Relaxed structures: Pm-3m LaZn(110) on Fm-3m NiSi2(110)

3 cells of LaZn(110) on 3 of NiSi2(110), with [1-11] along [1-1-2]; the film is strained by +1.7% and +1.7% in the plane and −1.5% along its normal. The learned potential PET-MAD placed the film on the substrate, for up to three pairs of terminations. DFT then relaxed up to 6 Å on each side of the interface, with the rest of the substrate held and the rest of the film rigid, and the same atoms of each slab alone.

The interface (15 La, 21 Ni, 42 Si and 15 Zn atoms), relaxed in r2SCAN+rVV10:
93
Lattice="3.8004 5.3745 0 -7.6007 5.3745 0 0 0 38.4" pbc="T T F"
Si -1.896 1.429 7.178
Si -1.895 3.952 7.176
Si 1.905 3.952 7.176
Si -5.696 6.804 7.178
Si -1.896 6.804 7.178
Si -1.895 9.327 7.176
Ni 0.003 0.004 7.287
Ni -3.797 5.379 7.287
Ni 0.003 5.379 7.287
Si 0.003 1.353 9.075
Si -3.799 4.027 9.073
Si 0.002 4.027 9.073
Si -3.798 6.728 9.075
Si 0.003 6.728 9.075
Si -3.799 9.401 9.073
Ni -1.899 2.69 9.226
Ni 1.902 2.69 9.226
Ni -1.899 8.064 9.226
Ni 0 0.001 11.018
Si -5.701 4.046 11.026
Si -1.9 4.046 11.026
Si 1.9 4.046 11.026
Ni -3.801 5.376 11.018
Ni 0 5.376 11.018
Si -5.7 6.704 11.024
Si -1.899 6.704 11.024
Si 1.901 6.704 11.024
Si 0 1.344 12.903
Ni -1.9 2.687 12.903
Ni 1.9 2.687 12.903
Si -3.8 4.031 12.903
Si 0 4.031 12.903
Si -3.8 6.718 12.903
Si 0 6.718 12.903
Ni -1.9 8.062 12.903
Si -3.8 9.405 12.903
Si -5.683 4.028 14.813
Si -1.907 4.018 14.808
Si 1.903 4.031 14.805
Ni -7.592 5.37 14.78
Ni -3.793 5.39 14.797
Ni -0.007 5.361 14.806
Si -5.697 6.73 14.813
Si -1.888 6.732 14.818
Si 1.893 6.71 14.796
Si 0.019 1.325 16.714
Ni -1.926 2.656 16.653
Ni 1.901 2.709 16.66
Si -3.767 6.743 16.734
Ni -1.846 8.073 16.686
Si -3.773 9.419 16.726
Si -0.025 4.024 16.757
Si -3.778 4.084 16.756
Si -0.008 6.661 16.773
Ni -7.559 5.374 18.545
Si -1.926 3.909 18.615
Ni -0.019 5.322 18.639
Ni -3.758 5.45 18.588
Si 1.881 6.661 18.599
Si -5.673 6.79 18.637
Si 1.927 3.989 18.674
Si -5.628 4.05 18.657
Si -1.842 6.834 18.724
Zn 0.109 7.301 20.68
La -0.248 2.289 20.807
Zn -5.392 5.553 20.785
La -3.638 8.349 20.818
Zn 1.396 5.008 20.925
La -2.16 5.108 21.257
Zn 3.65 5.167 23.294
La -4.646 4.137 23.51
La 0.661 6.145 23.617
Zn -1.254 3.424 23.728
Zn -2.699 6.913 23.7
La -5.813 7.756 23.67
La -0.796 1.546 26.202
Zn 1.104 4.233 26.202
La -2.063 5.128 26.202
Zn -5.23 6.024 26.202
Zn -0.162 7.816 26.202
La -3.329 8.711 26.202
La -4.596 4.226 28.728
La 0.471 6.018 28.728
La -5.863 7.809 28.728
Zn -1.426 3.337 28.863
Zn -2.693 6.92 28.863
Zn -3.96 10.503 28.863
La -0.803 1.546 31.337
Zn 1.099 4.233 31.252
La -2.07 5.129 31.337
Zn -5.235 6.025 31.252
Zn -0.168 7.816 31.252
La -3.337 8.712 31.337

The strained slab of Pm-3m LaZn(110) alone (15 La and 15 Zn atoms), relaxed in r2SCAN+rVV10:
30
Lattice="3.8004 5.3745 0 -7.6007 5.3745 0 0 0 24" pbc="T T F"
La -0.702 1.493 6.89
La -1.969 5.076 6.89
La -3.236 8.659 6.89
Zn 1.198 4.18 6.991
Zn -5.136 5.971 6.991
Zn -0.068 7.763 6.991
Zn -1.335 3.284 9.352
Zn -2.602 6.867 9.352
Zn -3.869 10.45 9.352
La -4.502 4.179 9.459
La 0.565 5.971 9.459
La -5.769 7.763 9.459
La -0.702 1.493 12.018
Zn 1.198 4.18 12.018
La -1.969 5.076 12.018
Zn -5.136 5.972 12.018
Zn -0.069 7.763 12.018
La -3.236 8.659 12.018
La -4.503 4.174 14.544
La 0.564 5.965 14.544
La -5.77 7.757 14.544
Zn -1.333 3.285 14.68
Zn -2.599 6.868 14.68
Zn -3.866 10.451 14.68
Zn 1.192 4.181 17.068
Zn -5.142 5.972 17.068
Zn -0.074 7.764 17.068
La -0.709 1.493 17.153
La -1.976 5.076 17.153
La -3.243 8.659 17.153
